Relaxed crystal structures

LaScCu4 (P6/mmm), relaxed in r2SCAN:
{"group": "P6/mmm", "cell": {"a": 4.244, "c": 6.907}, "sites": [["La", "1a", 0, 0, 0], ["Sc", "1b", 0, 0, 0.5], ["Cu", "4h", "1/3", "2/3", 0.3036]]}

Cu11Ga3 (Amm2), relaxed in r2SCAN:
{"group": "Amm2", "cell": {"a": 4.188, "b": 18.019, "c": 4.454}, "sites": [["Cu", "2a", 0, 0, 0], ["Cu", "4d", 0, 0.0714, 0.4989], ["Cu", "4d", 0, 0.2141, 0.5059], ["Cu", "4e", 0.5, 0.0715, 0.1689], ["Cu", "4e", 0.5, 0.144, 0.6672], ["Cu", "4e", 0.5, 0.2144, 0.1703], ["Ga", "2b", 0.5, 0, 0.6652], ["Ga", "4d", 0, 0.1445, 0.0048]]}
